Relaxed structures: TiCo6Sn6

Films of TiCo6Sn6 with (10-11) faces were cut to different thicknesses. Each has the bulk's composition, and bare surfaces. Indices refer to the conventional cell of the ordered crystal (P6/mmm). The in-plane lattice was held at the bulk's, and all atoms relaxed.

TiCo6Sn6 (P6/mmm), spin-polarized, relaxed in r2SCAN (doubtful):
{"group": "P6/mmm", "cell": {"a": 5.307, "c": 8.526}, "sites": [["Co", "6i", 0, 0.5, 0.2467], ["Sn", "2c", "1/3", "2/3", 0], ["Sn", "2d", "1/3", "2/3", 0.5], ["Sn", "2e", 0, 0, 0.3283], ["Ti", "1a", 0, 0, 0]]}

The (10-11) surface of TiCo6Sn6 (P6/mmm), 4.0 Å film, spin-polarized, relaxed in PBEsol:
13
Lattice="5.2303 0 0 -2.6151 9.5362 0 0 0 15.6575" pbc="T T F"
Sn 2.615 4.162 5.76
Sn 0 1.269 6.469
Co 0 3.794 6.571
Sn 0 6.728 7.085
Co -1.143 9.057 7.639
Co 1.143 9.057 7.639
Ti 2.615 2.152 7.829
Co 1.472 4.783 8.019
Co 3.758 4.783 8.019
Sn 2.615 7.112 8.572
Co 0 0.509 9.086
Sn 0 3.035 9.189
Sn 2.615 0.142 9.898

The (10-11) surface of TiCo6Sn6 (P6/mmm), 4.0 Å film, spin-polarized, relaxed in r2SCAN (doubtful):
13
Lattice="5.3064 0 0 -2.6532 9.687 0 0 0 15.6575" pbc="T T F"
Sn 2.653 4.279 5.752
Sn 0 1.361 6.468
Co 0 3.998 6.578
Sn 0 6.796 7.096
Co -1.142 9.236 7.585
Co 1.142 9.236 7.585
Ti 2.653 2.186 7.829
Co 1.512 4.823 8.073
Co 3.795 4.823 8.073
Sn 2.653 7.263 8.562
Co 0 0.374 9.08
Sn 0 3.01 9.189
Sn 2.653 0.093 9.906

The (10-11) surface of TiCo6Sn6 (P6/mmm), 8.0 Å film, spin-polarized, relaxed in PBEsol (doubtful):
26
Lattice="5.2303 0 0 -2.6151 9.5362 0 0 0 19.6437" pbc="T T F"
Sn 0 1.431 6.344
Sn 2.615 4.397 6.513
Sn 0 6.555 6.783
Co 0 3.925 6.859
Co -1.137 9.063 7.145
Co 1.137 9.063 7.145
Ti 2.615 1.886 7.807
Sn 2.615 7.249 8.285
Co -1.309 5.028 8.746
Co 1.309 5.028 8.746
Co 0 0.323 8.916
Sn 0 2.841 9.157
Sn 0 9.32 9.457
Sn 0 6.672 10.187
Sn 2.615 3.615 10.487
Co 2.615 6.132 10.728
Co 1.306 1.427 10.898
Co 3.924 1.427 10.898
Sn 2.615 8.743 11.359
Ti 0 4.57 11.837
Co -1.137 6.928 12.499
Co 1.137 6.928 12.499
Co 2.615 2.53 12.784
Sn 0 9.437 12.861
Sn 0 2.058 13.13
Sn 2.615 5.024 13.299

The (10-11) surface of TiCo6Sn6 (P6/mmm), 12.0 Å film, spin-polarized, relaxed in PBEsol:
39
Lattice="5.2303 0 0 -2.6151 9.5362 0 0 0 23.6299" pbc="T T F"
Sn 0 1.456 6.287
Sn 2.615 4.424 6.617
Sn 0 6.561 6.848
Co 0 3.955 6.874
Co -1.151 9.051 7.08
Co 1.151 9.051 7.08
Ti 2.615 1.828 7.739
Sn 2.615 7.248 8.295
Co 0 0.373 8.809
Co -1.283 5.085 8.835
Co 1.283 5.085 8.835
Sn 0 2.864 9.113
Sn 0 9.265 9.367
Sn 2.615 3.589 10.467
Sn 0 6.667 10.494
Co 1.294 1.428 10.835
Co 3.937 1.428 10.835
Co 2.615 6.135 10.787
Sn 2.615 8.683 11.093
Ti 0 4.304 11.815
Sn 0 9.461 12.537
Co 2.615 2.473 12.843
Co -1.294 7.18 12.795
Co 1.294 7.18 12.795
Sn 0 1.94 13.136
Sn 2.615 5.018 13.163
Sn 2.615 8.879 14.263
Sn 0 5.743 14.517
Co 1.283 3.522 14.795
Co 3.947 3.522 14.795
Co 0 8.234 14.821
Sn 2.615 1.359 15.335
Ti 2.615 6.779 15.891
Co -1.465 9.092 16.55
Co 1.465 9.092 16.55
Sn 0 2.046 16.782
Co 0 4.652 16.755
Sn 2.615 4.183 17.013
Sn 0 7.152 17.343

The (10-11) surface of TiCo6Sn6 (P6/mmm), 12.0 Å film, spin-polarized, relaxed in r2SCAN (doubtful):
39
Lattice="5.3064 0 0 -2.6532 9.687 0 0 0 23.6299" pbc="T T F"
Sn 0 1.659 6.202
Sn 2.653 4.644 6.378
Sn 0 6.794 6.677
Co 0 4.209 6.797
Co -1.186 9.327 6.968
Co 1.186 9.327 6.968
Ti 2.653 2.091 7.763
Sn 2.653 7.397 8.183
Co 0 0.401 8.767
Co -1.328 5.199 8.76
Co 1.328 5.199 8.76
Sn 0 2.975 9.057
Sn 0 9.452 9.305
Sn 0 6.821 10.424
Sn 2.653 3.637 10.477
Co 2.653 6.248 10.749
Co 1.299 1.475 10.839
Co 4.007 1.475 10.839
Sn 2.653 8.851 11.079
Ti 0 4.372 11.815
Sn 0 9.58 12.551
Co -1.299 7.269 12.791
Co 1.299 7.269 12.791
Co 2.653 2.496 12.881
Sn 0 1.922 13.206
Sn 2.653 5.106 13.153
Sn 2.653 8.979 14.325
Sn 0 5.768 14.573
Co 1.328 3.545 14.87
Co 3.978 3.545 14.87
Co 0 8.342 14.863
Sn 2.653 1.346 15.446
Ti 2.653 6.653 15.867
Co -1.467 9.103 16.661
Co 1.467 9.103 16.661
Co 0 4.535 16.833
Sn 0 1.95 16.953
Sn 2.653 4.099 17.252
Sn 0 7.084 17.428
